Relaxed structures: P-4m2 InGaP2(100) [zincblende (110)] on Amm2 BaTiO3(010)

1 cell of InGaP2(100) on 1 of BaTiO3(010), with [010] along [100]; the film is strained by −0.3% and −0.4% in the plane and +0.4% along its normal. The learned potential PET-MAD placed the film on the substrate, for up to three pairs of terminations. DFT then relaxed up to 6 Å on each side of the interface, with the rest of the substrate held and the rest of the film rigid, and the same atoms of each slab alone.

The interface (7 Ba, 6 Ga, 6 In, 21 O, 12 P and 7 Ti atoms), relaxed in r2SCAN+rVV10:
59
Lattice="3.9716 0 0 0 5.6833 0 0 0 57.6" pbc="T T F"
O 1.984 1.417 7.029
Ba 0.003 0.006 8.088
O 3.967 3.015 8.186
Ti 1.995 2.628 8.271
O 1.982 4.432 9.572
O 1.986 1.513 9.691
O 3.968 0.065 11.021
Ti 1.992 5.599 11.018
Ba 0.003 2.854 11.071
O 1.986 4.354 12.435
O 1.986 1.513 12.481
Ba 0 0.007 13.875
Ti 1.986 2.783 13.875
O 0 2.919 13.875
O 1.986 1.513 15.269
O 1.986 4.354 15.315
O 0 0.078 16.709
Ba 0 2.849 16.709
Ti 1.986 5.625 16.709
O 1.986 1.513 18.149
O 1.986 4.354 18.103
Ba 0 0.007 19.543
Ti 1.986 2.783 19.543
O 0 2.919 19.543
O 1.993 1.526 20.926
O 1.995 4.356 21.027
Ba 3.954 2.882 22.333
O 0.044 0.091 22.39
Ti 1.914 5.638 22.416
O 1.998 1.546 23.738
O 2.016 4.486 23.896
Ti 1.929 2.773 25.051
O 0.041 3.02 25.068
Ba 3.96 0.116 25.468
O 2.023 1.667 26.478
P 0.115 4.161 28.247
In 2.098 2.646 28.462
P 2.099 0.938 30.29
Ga 0.114 5.306 30.294
In 2.097 2.491 32.297
P 0.111 4.045 32.313
P 2.095 0.958 34.304
Ga 0.109 5.341 34.303
In 2.095 2.497 36.304
P 0.11 4.051 36.304
P 2.095 0.958 38.304
Ga 0.109 5.341 38.303
In 2.095 2.497 40.303
P 0.11 4.051 40.304
P 2.095 0.958 42.303
Ga 0.109 5.341 42.303
In 2.095 2.497 44.303
P 0.11 4.051 44.303
P 2.1 0.994 46.335
Ga 0.113 5.365 46.265
P 0.117 4.035 48.243
In 2.104 2.49 48.422
Ga 0.111 0.025 49.865
P 2.098 1.071 50.565

The strained slab of P-4m2 InGaP2(100) [zincblende (110)] alone (6 Ga, 6 In and 12 P atoms), relaxed in r2SCAN+rVV10:
24
Lattice="3.9716 0 0 0 5.6833 0 0 0 35.84" pbc="T T F"
P 0.099 4.265 6.708
In 2.085 2.899 7.265
Ga 0.101 5.342 8.819
P 2.087 0.977 8.854
In 2.086 2.516 10.886
P 0.1 4.076 10.865
P 2.085 0.967 12.871
Ga 0.098 5.351 12.87
In 2.085 2.506 14.871
P 0.1 4.06 14.871
P 2.085 0.967 16.871
Ga 0.098 5.351 16.87
In 2.085 2.506 18.87
P 0.1 4.06 18.87
P 2.085 0.967 20.87
Ga 0.098 5.351 20.869
In 2.085 2.506 22.87
P 0.1 4.06 22.87
Ga 0.103 5.374 24.832
P 2.089 1.003 24.902
P 0.107 4.044 26.81
In 2.094 2.499 26.989
Ga 0.1 0.034 28.432
P 2.088 1.08 29.131

The interface (7 Ba, 6 Ga, 6 In, 21 O, 12 P and 7 Ti atoms), relaxed in r2SCAN+rVV10:
59
Lattice="3.9716 0 0 0 5.6833 0 0 0 57.6" pbc="T T F"
O 1.984 1.417 7.178
Ba 0.003 0.006 8.238
O 3.967 3.015 8.336
Ti 1.995 2.628 8.421
O 1.982 4.432 9.722
O 1.986 1.513 9.841
O 3.968 0.065 11.171
Ba 0.003 2.854 11.221
Ti 1.992 5.599 11.167
O 1.986 1.513 12.631
O 1.986 4.354 12.585
Ba 0 0.007 14.025
Ti 1.986 2.783 14.025
O 0 2.919 14.025
O 1.986 1.513 15.419
O 1.986 4.354 15.465
O 0 0.078 16.859
Ba 0 2.849 16.859
Ti 1.986 5.625 16.859
O 1.986 1.513 18.299
O 1.986 4.354 18.253
Ba 0 0.007 19.693
Ti 1.986 2.783 19.693
O 0 2.919 19.693
O 1.992 1.524 21.081
O 1.994 4.357 21.178
O 0.043 0.091 22.541
Ba 3.951 2.882 22.481
Ti 1.913 5.643 22.563
O 2.001 1.535 23.91
O 2.017 4.486 24.048
Ti 1.909 2.797 25.202
O 0.046 2.994 25.166
Ba 3.95 0.152 25.582
O 2.031 1.727 26.685
P 0.114 3.993 28.151
Ga 2.093 2.708 28.405
In 0.109 5.423 30.213
P 2.095 1.29 30.286
P 0.105 3.916 32.249
Ga 2.091 2.61 32.264
P 2.09 1.314 34.258
In 0.103 5.444 34.258
Ga 2.088 2.605 36.257
P 0.104 3.905 36.258
P 2.09 1.314 38.258
In 0.103 5.444 38.257
Ga 2.088 2.605 40.257
P 0.104 3.905 40.257
P 2.09 1.314 42.257
In 0.103 5.444 42.257
Ga 2.088 2.605 44.256
P 0.104 3.905 44.257
In 0.107 5.458 46.229
P 2.093 1.336 46.263
Ga 2.096 2.614 48.3
P 0.11 3.925 48.266
In 0.105 0.163 49.854
P 2.092 1.522 50.419

The strained slab of P-4m2 InGaP2(100) [zincblende (110)] alone (6 Ga, 6 In and 12 P atoms), relaxed in r2SCAN+rVV10:
24
Lattice="3.9716 0 0 0 5.6833 0 0 0 35.84" pbc="T T F"
P 0.089 4.01 6.693
Ga 2.075 2.976 7.414
In 0.09 5.42 8.836
P 2.075 1.285 9.026
P 0.088 3.932 10.93
Ga 2.074 2.616 11.005
P 2.071 1.306 12.97
In 0.085 5.436 12.97
Ga 2.07 2.597 14.969
P 0.085 3.897 14.97
P 2.071 1.306 16.97
In 0.085 5.436 16.97
Ga 2.07 2.597 18.969
P 0.085 3.897 18.97
P 2.071 1.306 20.969
In 0.085 5.436 20.969
Ga 2.07 2.597 22.968
P 0.085 3.897 22.969
In 0.088 5.45 24.941
P 2.074 1.328 24.976
Ga 2.078 2.606 27.012
P 0.091 3.917 26.979
In 0.086 0.155 28.567
P 2.074 1.514 29.131
